Relaxed structures: P42/mnm MgSb2O6(100) on P4mm BaTiO3(100)

2 cells of MgSb2O6(100) on 5 of BaTiO3(100), with [001] along [02-1]; the film is strained by −2.8% and −4.0% in the plane and +3.8% along its normal. The learned potential PET-MAD placed the film on the substrate, for up to three pairs of terminations. DFT then relaxed up to 6 Å on each side of the interface, with the rest of the substrate held and the rest of the film rigid, and the same atoms of each slab alone.

The interface (25 Ba, 16 Mg, 171 O, 32 Sb and 25 Ti atoms), relaxed in r2SCAN+rVV10:
269
Lattice="-7.9523 4.0379 0 -3.9762 -8.0758 0 0 0 53.76" pbc="T T F"
O -5.971 -6.108 7.307
O -9.947 -2.07 7.307
O -5.971 -2.07 7.307
O -1.995 -2.07 7.307
O -5.971 1.968 7.307
Ba -3.967 -8.055 7.352
Ba -7.943 -4.018 7.352
Ba -3.967 -4.018 7.352
Ba -7.943 0.02 7.352
Ba -3.966 0.02 7.352
O -3.985 -6.096 9.218
Ti -5.949 -6.001 9.2
O -9.943 -4.107 9.21
O -5.966 -4.107 9.21
O -7.961 -2.058 9.218
O -3.985 -2.058 9.218
Ti -9.925 -1.964 9.2
Ti -5.949 -1.964 9.2
Ti -1.972 -1.964 9.2
O -9.943 -0.069 9.21
O -5.966 -0.069 9.21
O -1.99 -0.069 9.21
O -7.961 1.98 9.218
O -3.985 1.98 9.218
Ti -5.949 2.074 9.2
O -5.966 -6.103 11.247
O -9.943 -2.065 11.247
O -5.966 -2.065 11.247
O -1.99 -2.065 11.247
O -5.966 1.973 11.247
Ba -3.973 -8.062 11.258
Ba -7.949 -4.024 11.258
Ba -3.973 -4.024 11.258
Ba -7.949 0.014 11.258
Ba -3.973 0.014 11.258
O -3.976 -6.101 13.218
Ti -5.964 -5.989 13.218
O -9.94 -4.123 13.218
O -5.964 -4.123 13.218
O -7.952 -2.064 13.218
O -3.976 -2.063 13.218
Ti -9.94 -1.951 13.218
Ti -5.964 -1.951 13.218
Ti -1.988 -1.951 13.218
O -9.94 -0.085 13.218
O -5.964 -0.085 13.218
O -1.988 -0.085 13.218
O -7.952 1.974 13.218
O -3.976 1.974 13.218
Ti -5.964 2.087 13.218
Ba -3.976 -8.063 15.206
O -5.964 -6.101 15.206
Ba -7.952 -4.025 15.206
Ba -3.976 -4.025 15.206
O -9.94 -2.064 15.206
O -5.964 -2.063 15.206
O -1.988 -2.063 15.206
Ba -7.952 0.013 15.206
Ba -3.976 0.013 15.206
O -5.964 1.974 15.206
O -3.976 -6.101 17.194
Ti -5.964 -5.989 17.194
O -9.94 -4.123 17.194
O -5.964 -4.123 17.194
O -7.952 -2.064 17.194
O -3.976 -2.063 17.194
Ti -9.94 -1.951 17.194
Ti -5.964 -1.951 17.194
Ti -1.988 -1.951 17.194
O -9.94 -0.085 17.194
O -5.964 -0.085 17.194
O -1.988 -0.085 17.194
O -7.952 1.974 17.194
O -3.976 1.974 17.194
Ti -5.964 2.087 17.194
Ba -3.976 -8.063 19.182
O -5.964 -6.101 19.182
Ba -7.952 -4.025 19.182
Ba -3.976 -4.025 19.182
O -9.94 -2.064 19.182
O -5.964 -2.063 19.182
O -1.988 -2.063 19.182
Ba -7.952 0.013 19.182
Ba -3.976 0.013 19.182
O -5.964 1.974 19.182
Ti -5.92 -5.946 21.131
O -9.963 -4.167 21.139
Ti -5.931 2.079 21.137
O -4.059 -6.082 21.156
O -5.988 -4.121 21.189
O -7.938 -2.062 21.172
O -3.992 -2.076 21.209
Ti -1.941 -1.973 21.157
Ti -9.873 -1.921 21.186
Ti -5.927 -1.946 21.215
O -5.974 -0.092 21.201
O -1.99 -0.112 21.183
O -9.942 -0.035 21.178
O -7.981 1.95 21.212
O -4.026 1.971 21.179
O -9.986 -2.123 22.959
Ba -3.937 0.029 23.127
O -6.063 -6.069 23.182
Ba -11.901 -3.996 23.151
Ba -8.047 -3.94 23.222
O -5.955 -2.074 23.212
O -5.966 1.982 23.222
Ba -3.847 -4.096 23.252
O -1.988 -2.039 23.287
Ba -8.003 -0.072 23.32
Ti -6.078 -5.825 25.012
O -6.005 -4.024 24.97
O -5.839 -0.124 24.982
O -4.159 -6.1 25.126
O -7.988 1.922 25.14
Ti -5.948 1.952 25.09
O -10.077 -4.188 25.203
Ti -5.579 -1.941 25.178
Ti -1.856 -1.69 25.185
O -2.014 0.05 25.211
O -3.784 -2.235 25.296
O -4.03 2.031 25.262
O -9.454 -1.135 25.459
Ti -10.448 -2.452 25.876
O -6.457 -2.023 26.815
O -6.35 1.408 27.136
O -1.541 -1.733 27.342
O -6.143 -4.838 27.542
O -8.948 -3.217 27.538
O -4.125 -0.483 27.489
O -3.4 -5.914 27.608
Sb -7.147 -3.152 28.167
Mg -7.711 2.295 28.284
Sb -5.073 0.938 28.427
Sb -4.466 -4.617 28.49
Sb -2.451 -0.52 28.459
Mg -9.658 -1.732 28.617
O -5.304 -2.986 29.134
O -2.686 -4.121 29.24
O -0.67 -0.136 29.222
O -3.247 1.177 29.164
O -7.828 -1.547 29.263
O -5.934 2.456 29.356
O -7.622 -4.223 29.893
O -5.616 -0.206 29.909
O -8.285 1.102 29.923
O -2.964 -1.55 30.004
O -4.912 -5.63 30.06
O -10.275 -2.909 30.078
Mg -6.728 -5.791 30.831
Sb -9.318 -4.464 30.818
Sb -2.092 -3.106 30.828
Mg -4.78 -1.848 30.79
Sb -7.358 -0.444 30.795
Sb -4.088 -7.197 30.873
O -9.137 -0.608 31.642
O -3.816 -3.355 31.715
O -6.523 -1.956 31.727
O -1.854 0.677 31.711
O -4.516 2.081 31.736
O -7.133 3.402 31.677
O -1.541 -1.971 32.345
O -6.801 0.693 32.326
O -3.549 -6.031 32.386
O -6.153 -4.641 32.392
O -8.789 -3.343 32.361
O -4.172 -0.618 32.388
Sb -4.388 -4.493 33.242
Sb -7.075 -3.124 33.243
Mg -9.708 -1.788 33.242
Sb -2.4 -0.455 33.242
Sb -5.087 0.914 33.243
Mg -7.72 2.25 33.242
O -5.319 -2.987 34.118
O -3.331 1.051 34.118
O -2.679 -4.293 34.155
O -7.938 -1.628 34.159
O -0.691 -0.255 34.155
O -5.95 2.41 34.159
O -4.956 -5.666 34.742
O -7.65 -4.294 34.742
O -2.968 -1.628 34.742
O -5.662 -0.256 34.742
O -10.29 -2.986 34.782
O -8.302 1.051 34.782
Sb -4.093 -7.162 35.657
Mg -6.726 -5.826 35.658
Sb -9.358 -4.491 35.658
Sb -2.105 -3.124 35.657
Mg -4.738 -1.788 35.658
Sb -7.37 -0.454 35.658
O -9.127 -0.592 36.531
O -7.138 3.446 36.531
O -3.813 -3.323 36.572
O -6.506 -1.948 36.576
O -1.825 0.715 36.572
O -4.518 2.09 36.576
O -3.525 -5.987 37.154
O -6.145 -4.631 37.197
O -8.783 -3.321 37.156
O -1.537 -1.949 37.154
O -4.157 -0.593 37.197
O -6.795 0.717 37.156
Sb -4.388 -4.493 38.071
Sb -7.075 -3.124 38.071
Mg -9.708 -1.788 38.071
Sb -2.4 -0.455 38.071
Sb -5.087 0.914 38.071
Mg -7.72 2.25 38.071
O -5.319 -2.987 38.946
O -3.331 1.051 38.946
O -2.679 -4.293 38.983
O -7.938 -1.628 38.987
O -0.691 -0.255 38.983
O -5.95 2.41 38.987
O -4.956 -5.666 39.57
O -7.65 -4.294 39.57
O -10.29 -2.986 39.611
O -2.968 -1.628 39.57
O -5.662 -0.256 39.57
O -8.302 1.051 39.611
Sb -4.093 -7.162 40.485
Mg -6.726 -5.826 40.486
Sb -9.358 -4.491 40.486
Sb -2.105 -3.124 40.485
Mg -4.738 -1.788 40.486
Sb -7.37 -0.454 40.486
O -9.14 -0.614 41.334
O -7.152 3.424 41.334
O -3.83 -3.348 41.374
O -6.519 -1.975 41.378
O -1.842 0.69 41.374
O -4.531 2.063 41.378
O -3.548 -6.014 42.023
O -8.793 -3.356 42.027
O -1.56 -1.976 42.023
O -6.805 0.682 42.027
O -6.156 -4.645 42.067
O -4.168 -0.607 42.067
Sb -4.386 -4.474 42.91
Sb -7.06 -3.108 42.913
Mg -9.719 -1.811 42.888
Sb -2.398 -0.436 42.91
Sb -5.072 0.93 42.913
Mg -7.731 2.226 42.888
O -2.616 -4.236 43.731
O -7.928 -1.544 43.734
O -0.628 -0.198 43.731
O -5.94 2.494 43.734
O -5.275 -2.907 43.761
O -3.287 1.131 43.761
O -4.865 -5.546 44.495
O -7.607 -4.148 44.498
O -2.877 -1.508 44.495
O -5.619 -0.11 44.498
O -10.226 -2.87 44.634
O -8.238 1.168 44.634
Sb -4.138 -7.23 45.312
Sb -9.384 -4.572 45.316
Sb -2.15 -3.192 45.312
Sb -7.396 -0.534 45.316
Mg -6.72 -5.816 45.43
Mg -4.732 -1.778 45.43
O -9.104 -0.539 46.284
O -7.116 3.499 46.284
O -5.605 -7.092 46.429
O -8.407 -5.678 46.429
O -3.617 -3.054 46.429
O -6.419 -1.641 46.429

The strained slab of P42/mnm MgSb2O6(100) alone (16 Mg, 96 O and 32 Sb atoms), relaxed in r2SCAN+rVV10:
144
Lattice="-7.9523 4.0379 0 -3.9762 -8.0758 0 0 0 33.6" pbc="T T F"
O -3.477 -5.668 7.246
O -8.618 -3.054 7.245
O -1.489 -1.63 7.247
O -6.63 0.983 7.246
O -6.169 -4.595 7.418
O -4.181 -0.558 7.418
Mg -9.734 -1.769 8.238
Mg -7.746 2.269 8.238
Sb -4.455 -4.567 8.358
Sb -7.155 -3.192 8.36
Sb -2.468 -0.529 8.358
Sb -5.167 0.846 8.36
O -5.294 -2.865 9.036
O -3.306 1.173 9.036
O -2.683 -4.142 9.182
O -7.876 -1.51 9.185
O -0.695 -0.105 9.182
O -5.887 2.527 9.185
O -4.974 -5.58 9.937
O -7.626 -4.226 9.941
O -10.284 -2.909 9.911
O -2.986 -1.542 9.937
O -5.638 -0.188 9.941
O -8.296 1.129 9.911
Sb -4.114 -7.144 10.757
Mg -6.771 -5.845 10.773
Sb -9.392 -4.47 10.759
Sb -2.125 -3.106 10.757
Mg -4.783 -1.807 10.773
Sb -7.404 -0.432 10.759
O -9.172 -0.603 11.598
O -7.184 3.435 11.598
O -3.854 -3.348 11.651
O -6.563 -1.966 11.655
O -1.866 0.69 11.651
O -4.575 2.071 11.654
O -3.572 -6.007 12.289
O -6.192 -4.648 12.335
O -8.831 -3.344 12.292
O -1.584 -1.97 12.289
O -4.204 -0.61 12.335
O -6.843 0.694 12.292
Sb -4.422 -4.488 13.178
Sb -7.109 -3.119 13.179
Mg -9.742 -1.783 13.178
Sb -2.434 -0.45 13.178
Sb -5.12 0.919 13.179
Mg -7.753 2.255 13.178
O -2.713 -4.288 14.091
O -5.353 -2.982 14.054
O -7.972 -1.623 14.095
O -0.725 -0.25 14.091
O -3.365 1.056 14.054
O -5.984 2.414 14.095
O -4.99 -5.661 14.678
O -7.684 -4.289 14.678
O -10.324 -2.982 14.718
O -3.002 -1.623 14.678
O -5.696 -0.252 14.678
O -8.336 1.056 14.718
Sb -4.127 -7.157 15.593
Mg -6.76 -5.821 15.594
Sb -9.392 -4.487 15.594
Sb -2.139 -3.119 15.593
Mg -4.772 -1.783 15.594
Sb -7.404 -0.449 15.594
O -3.847 -3.318 16.508
O -6.54 -1.943 16.512
O -9.16 -0.587 16.467
O -1.859 0.72 16.508
O -4.552 2.095 16.512
O -7.172 3.451 16.467
O -3.559 -5.982 17.09
O -6.179 -4.626 17.133
O -8.817 -3.316 17.092
O -1.571 -1.944 17.09
O -4.191 -0.588 17.133
O -6.829 0.722 17.092
Sb -4.422 -4.488 18.007
Sb -7.109 -3.119 18.007
Mg -9.742 -1.783 18.007
Sb -2.434 -0.45 18.007
Sb -5.12 0.919 18.007
Mg -7.753 2.255 18.007
O -2.713 -4.288 18.919
O -5.353 -2.982 18.882
O -7.972 -1.623 18.923
O -0.725 -0.25 18.919
O -3.365 1.056 18.882
O -5.984 2.414 18.923
O -4.99 -5.661 19.506
O -7.684 -4.289 19.506
O -10.324 -2.982 19.547
O -3.002 -1.623 19.506
O -5.696 -0.252 19.506
O -8.336 1.056 19.547
Sb -4.127 -7.157 20.421
Mg -6.76 -5.821 20.422
Sb -9.392 -4.487 20.422
Sb -2.139 -3.119 20.421
Mg -4.772 -1.783 20.422
Sb -7.404 -0.449 20.422
O -3.864 -3.343 21.31
O -6.553 -1.971 21.314
O -9.174 -0.609 21.27
O -1.876 0.695 21.31
O -4.565 2.067 21.314
O -7.186 3.429 21.27
O -3.582 -6.009 21.959
O -6.19 -4.64 22.003
O -8.827 -3.351 21.963
O -1.594 -1.971 21.959
O -4.202 -0.602 22.003
O -6.839 0.687 21.963
Sb -4.42 -4.469 22.846
Sb -7.094 -3.103 22.849
Mg -9.753 -1.807 22.824
Sb -2.432 -0.431 22.846
Sb -5.106 0.935 22.849
Mg -7.765 2.231 22.824
O -2.65 -4.231 23.667
O -5.309 -2.902 23.697
O -7.962 -1.539 23.67
O -0.662 -0.193 23.667
O -3.321 1.136 23.697
O -5.974 2.499 23.67
O -4.899 -5.541 24.43
O -7.641 -4.143 24.434
O -2.911 -1.503 24.43
O -5.653 -0.105 24.434
O -10.26 -2.865 24.57
O -8.272 1.173 24.57
Sb -4.172 -7.225 25.248
Sb -2.184 -3.187 25.248
Sb -9.418 -4.567 25.252
Sb -7.43 -0.529 25.252
Mg -6.754 -5.811 25.366
Mg -4.766 -1.773 25.366
O -9.138 -0.534 26.22
O -7.15 3.504 26.22
O -5.639 -7.087 26.365
O -8.441 -5.674 26.365
O -3.651 -3.049 26.365
O -6.453 -1.636 26.365

The interface (25 Ba, 16 Mg, 171 O, 32 Sb and 25 Ti atoms), relaxed in r2SCAN+rVV10:
269
Lattice="-7.9523 4.0379 0 -3.9762 -8.0758 0 0 0 53.76" pbc="T T F"
O -3.88 -6.147 6.988
O -9.894 -4.188 7.009
O -5.917 -4.189 7.009
O -7.856 -2.109 6.988
O -3.88 -2.109 6.988
O -9.893 -0.151 7.009
O -5.917 -0.151 7.009
O -1.941 -0.151 7.009
O -7.856 1.929 6.988
O -3.88 1.929 6.988
Ti -6.04 -5.98 7.12
Ti -10.016 -1.942 7.12
Ti -6.04 -1.942 7.12
Ti -2.064 -1.942 7.12
Ti -6.04 2.096 7.12
Ba -7.971 -4.029 8.92
Ba -3.995 -4.029 8.92
Ba -7.971 0.009 8.92
Ba -3.995 0.009 8.92
Ba -0.019 0.009 8.92
O -5.942 -6.109 9
O -9.918 -2.072 9
O -5.942 -2.072 9
O -1.966 -2.072 9
O -5.942 1.966 9
O -3.928 -6.114 10.988
Ti -6.033 -5.975 11.005
O -9.921 -4.141 10.99
O -5.945 -4.141 10.99
O -7.904 -2.076 10.988
O -3.928 -2.076 10.988
Ti -10.009 -1.937 11.005
Ti -6.033 -1.937 11.005
Ti -2.057 -1.937 11.005
O -9.921 -0.103 10.99
O -5.945 -0.103 10.99
O -1.969 -0.103 10.99
O -7.904 1.962 10.988
O -3.928 1.962 10.988
Ti -6.033 2.101 11.005
Ba -3.976 -8.063 12.973
O -5.964 -6.101 12.973
Ba -7.952 -4.025 12.973
Ba -3.976 -4.025 12.973
O -9.94 -2.064 12.973
O -5.964 -2.063 12.973
O -1.988 -2.063 12.973
Ba -7.952 0.013 12.973
Ba -3.976 0.013 12.973
O -5.964 1.974 12.973
O -3.976 -6.101 14.961
Ti -5.964 -5.989 14.961
O -9.94 -4.123 14.961
O -5.964 -4.123 14.961
O -7.952 -2.064 14.961
O -3.976 -2.063 14.961
Ti -9.94 -1.951 14.961
Ti -5.964 -1.951 14.961
Ti -1.988 -1.951 14.961
O -9.94 -0.085 14.961
O -5.964 -0.085 14.961
O -1.988 -0.085 14.961
O -7.952 1.974 14.961
O -3.976 1.974 14.961
Ti -5.964 2.087 14.961
Ba -3.976 -8.063 16.949
O -5.964 -6.101 16.949
Ba -7.952 -4.025 16.949
Ba -3.976 -4.025 16.949
O -9.94 -2.064 16.949
O -5.964 -2.063 16.949
O -1.988 -2.063 16.949
Ba -7.952 0.013 16.949
Ba -3.976 0.013 16.949
O -5.964 1.974 16.949
O -3.976 -6.101 18.938
Ti -5.964 -5.989 18.938
O -9.94 -4.123 18.938
O -5.964 -4.123 18.938
O -7.952 -2.064 18.938
O -3.976 -2.063 18.938
Ti -9.94 -1.951 18.938
Ti -5.964 -1.951 18.938
Ti -1.988 -1.951 18.938
O -9.94 -0.085 18.938
O -5.964 -0.085 18.938
O -1.988 -0.085 18.938
O -7.952 1.974 18.938
O -3.976 1.974 18.938
Ti -5.964 2.087 18.938
Ba -3.973 -8.069 20.924
O -5.964 -6.101 20.877
Ba -7.958 -4.034 20.926
Ba -3.975 -4.025 20.927
O -9.938 -2.064 20.883
O -5.964 -2.062 20.874
O -1.99 -2.065 20.883
Ba -7.954 0.006 20.926
Ba -3.978 0.008 20.928
O -5.962 1.97 20.886
O -3.96 -6.088 22.909
O -5.968 -4.094 22.922
O -7.959 -2.059 22.912
O -3.976 -2.061 22.945
O -5.965 -0.068 22.941
O -1.993 -0.061 22.93
O -7.952 1.976 22.923
O -3.973 1.977 22.949
Ti -5.957 -5.984 22.979
O -9.931 -4.124 22.952
Ti -9.942 -1.957 22.992
Ti -5.982 -1.969 22.994
Ti -1.992 -1.956 22.989
O -9.939 -0.064 22.961
Ti -5.98 2.047 22.996
Ba -3.975 -8.037 24.847
O -5.919 -6.063 24.814
O -9.915 -2.081 24.848
O -6.013 -2.08 24.828
O -1.983 -2.026 24.839
Ba -7.981 -4.068 24.878
Ba -3.963 -3.97 24.923
Ba -7.984 0.004 24.919
Ba -3.952 0.02 24.889
O -5.979 1.936 24.859
O -2.069 -4.023 27.544
O -2.998 1.295 27.472
O -4.058 -7.995 27.594
O -4.741 -2.577 27.585
O -7.314 -1.035 27.695
O -9.269 -5.012 27.795
Sb -6.283 -2.443 28.65
Mg -1.775 0.182 28.627
Mg -3.697 -3.837 28.694
Sb -9.03 -1.087 28.687
Sb -4.356 1.585 28.718
Sb -7.04 2.99 28.707
O -8.157 -2.746 29.376
O -6.211 1.268 29.36
O -2.846 -5.51 29.538
O -5.572 -4.128 29.514
O -0.863 -1.461 29.525
O -3.583 -0.056 29.575
O -5.821 -1.394 30.236
O -8.507 -0.026 30.241
O -5.175 -6.747 30.252
O -7.821 -5.425 30.259
O -10.488 -4.069 30.271
O -3.18 -2.706 30.279
Sb -3.396 -6.554 31.117
Sb -6.065 -5.185 31.109
Mg -8.685 -3.811 31.112
Sb -1.397 -2.512 31.114
Sb -4.081 -1.148 31.127
Mg -6.713 0.196 31.108
O -4.299 -5.018 31.953
O -6.907 -3.651 31.995
O -9.615 -2.275 31.997
O -2.308 -0.984 31.962
O -4.937 0.382 32.004
O -7.617 1.76 31.989
O -3.939 -7.697 32.636
O -6.633 -6.322 32.632
O -1.944 -3.658 32.634
O -4.644 -2.285 32.641
O -9.268 -5.014 32.679
O -7.283 -0.983 32.675
Mg -3.731 -3.842 33.531
Sb -6.364 -2.506 33.532
Sb -9.05 -1.137 33.531
Mg -1.743 0.196 33.531
Sb -4.376 1.532 33.532
Sb -7.062 2.901 33.531
O -2.807 -5.375 34.444
O -5.5 -4.002 34.447
O -8.119 -2.643 34.406
O -0.819 -1.337 34.444
O -3.512 0.036 34.447
O -6.131 1.395 34.406
O -7.776 -5.374 35.031
O -10.47 -4.002 35.03
O -5.788 -1.336 35.031
O -8.482 0.036 35.03
O -5.137 -6.682 35.071
O -3.149 -2.644 35.071
Sb -3.381 -6.544 35.946
Sb -6.068 -5.177 35.947
Mg -8.7 -3.842 35.946
Sb -1.393 -2.506 35.946
Sb -4.08 -1.139 35.947
Mg -6.712 0.196 35.946
O -4.312 -5.038 36.819
O -2.324 -1 36.819
O -6.932 -3.682 36.864
O -9.625 -2.307 36.86
O -4.944 0.356 36.864
O -7.637 1.73 36.86
O -3.949 -7.719 37.443
O -6.644 -6.347 37.444
O -1.961 -3.681 37.443
O -4.655 -2.309 37.444
O -9.281 -5.037 37.485
O -7.293 -0.999 37.485
Mg -3.731 -3.842 38.359
Sb -6.364 -2.506 38.36
Sb -9.05 -1.137 38.359
Mg -1.743 0.196 38.359
Sb -4.376 1.532 38.36
Sb -7.062 2.901 38.359
O -8.119 -2.643 39.234
O -6.131 1.395 39.234
O -2.807 -5.375 39.272
O -5.5 -4.002 39.276
O -0.819 -1.337 39.272
O -3.512 0.036 39.276
O -5.137 -6.682 39.899
O -7.776 -5.374 39.859
O -10.47 -4.002 39.858
O -3.149 -2.644 39.899
O -5.788 -1.336 39.859
O -8.482 0.036 39.858
Sb -3.381 -6.544 40.774
Sb -6.068 -5.177 40.775
Mg -8.7 -3.842 40.775
Sb -1.393 -2.506 40.774
Sb -4.08 -1.139 40.775
Mg -6.712 0.196 40.775
O -4.299 -5.016 41.622
O -2.311 -0.978 41.622
O -6.919 -3.655 41.666
O -9.608 -2.282 41.662
O -4.931 0.383 41.666
O -7.62 1.756 41.662
O -3.926 -7.692 42.311
O -6.633 -6.312 42.316
O -1.938 -3.654 42.311
O -4.645 -2.274 42.316
O -9.27 -5.023 42.356
O -7.282 -0.986 42.356
Mg -3.719 -3.819 43.176
Sb -6.379 -2.522 43.202
Sb -9.052 -1.156 43.199
Mg -1.731 0.219 43.176
Sb -4.391 1.516 43.202
Sb -7.064 2.882 43.199
O -2.87 -5.432 44.02
O -5.51 -4.086 44.023
O -8.164 -2.723 44.049
O -0.882 -1.394 44.02
O -3.522 -0.048 44.023
O -6.176 1.315 44.049
O -7.819 -5.52 44.786
O -10.561 -4.122 44.783
O -5.831 -1.482 44.786
O -8.573 -0.084 44.783
O -5.2 -6.798 44.922
O -3.212 -2.76 44.922
Sb -3.336 -6.476 45.601
Sb -6.042 -5.096 45.605
Sb -1.348 -2.438 45.601
Sb -4.054 -1.058 45.605
Mg -8.707 -3.852 45.719
Mg -6.719 0.185 45.719
O -4.334 -5.091 46.573
O -2.346 -1.053 46.573
O -7.02 -3.989 46.717
O -9.822 -2.576 46.717
O -5.032 0.048 46.717
O -7.833 1.462 46.717
